Relaxed surfaces of Hg4SeS3 (Pmn21)

Miller indices refer to the conventional cell with roughly a = 8.6 Å, b = 7.4 Å, c = 7.0 Å. A slab's termination, or an adsorbate's site, needn't be the most stable one. Unless it was free, the lattice is the bulk crystal's, which may come from another functional.

A (010) slab (16 Hg, 12 S and 4 Se atoms), relaxed in r2SCAN+rVV10:
32
Lattice="6.8842 0 0 0 8.417 0 0 0 26.3823" pbc="T T F"
Se 6.185 4.209 6.776
S 6.141 0 6.939
Hg 3.874 0 7.809
Hg 3.841 4.209 7.752
Hg 6.853 2.085 8.162
Hg 6.853 6.332 8.162
S 2.603 2.102 8.416
S 2.603 6.315 8.416
S 6.077 2.105 10.651
S 6.077 6.312 10.651
Hg 3.516 2.141 10.857
Hg 3.516 6.276 10.857
Hg 0.092 4.209 11.761
Hg 6.83 0 11.866
S 2.631 4.209 12.041
Se 2.611 0 12.097
S 6.073 0 14.341
Se 6.053 4.209 14.285
Hg 3.388 4.209 14.516
Hg 3.534 0 14.622
Hg 0.074 2.067 15.526
Hg 0.074 6.35 15.526
S 2.634 2.104 15.732
S 2.634 6.313 15.732
S 6.045 2.106 17.967
S 6.045 6.311 17.967
Hg 3.411 2.123 18.22
Hg 3.411 6.294 18.22
Hg 0.398 0 18.631
Hg 0.432 4.209 18.573
S 2.699 4.209 19.444
Se 2.742 0 19.607

A (100) slab (32 Hg, 24 S and 8 Se atoms), relaxed in r2SCAN+rVV10:
64
Lattice="6.8842 0 0 0 14.5934 0 0 0 31.0723" pbc="T T F"
S 2.616 9.343 7.21
S 6.06 12.5 7.209
Hg 4.271 11 7.347
Hg 0.825 10.839 7.362
S 6.052 1.362 9.031
Se 2.664 5.853 8.983
Se 2.581 13.329 9.019
S 5.998 8.634 9.079
Hg 0.291 6.541 9.656
Hg 3.537 8.198 9.664
Hg 0.023 13.706 9.659
Hg 3.744 0.943 9.791
Hg 0.066 2.526 11.05
Hg 0.003 9.78 11.152
Hg 3.421 12.122 11.182
Hg 3.472 4.865 11.272
S 6.054 4.92 11.288
S 2.59 2.429 11.425
S 2.57 9.708 11.418
S 6.003 12.164 11.409
Se 6.039 1.301 13.349
Hg 0.014 6.002 13.449
S 2.593 6.01 13.402
Se 6.042 8.526 13.392
S 2.583 13.298 13.365
Hg 3.387 1.103 13.535
Hg 3.385 8.419 13.543
Hg 0.021 13.414 13.511
S 2.573 2.429 15.538
Hg 3.462 4.835 15.5
S 6.026 4.845 15.527
S 2.583 9.749 15.545
Hg 3.445 12.177 15.474
S 6.015 12.165 15.534
Hg 0.003 2.416 15.598
Hg 0.02 9.758 15.572
Hg 6.827 6.175 17.53
Hg 6.829 13.49 17.537
Hg 3.463 1.179 17.561
Hg 3.456 8.592 17.624
S 6.025 1.295 17.708
Se 2.6 6.067 17.68
S 6.035 8.584 17.67
Se 2.597 13.293 17.723
S 6.033 12.165 19.647
S 2.56 2.43 19.664
S 6.012 4.885 19.655
Hg 0.03 9.728 19.8
S 2.612 9.673 19.784
Hg 6.863 2.471 19.89
Hg 3.445 4.813 19.921
Hg 3.508 12.067 20.023
Hg 0.302 13.65 21.282
Hg 3.465 0.887 21.413
Hg 0.095 6.395 21.408
Hg 3.733 8.052 21.417
S 2.556 5.959 21.994
S 2.61 13.231 22.041
Se 6.023 1.264 22.054
Se 6.106 8.741 22.089
Hg 0.829 3.594 23.726
Hg 4.267 3.754 23.711
S 2.617 2.094 23.864
S 6.059 5.25 23.862
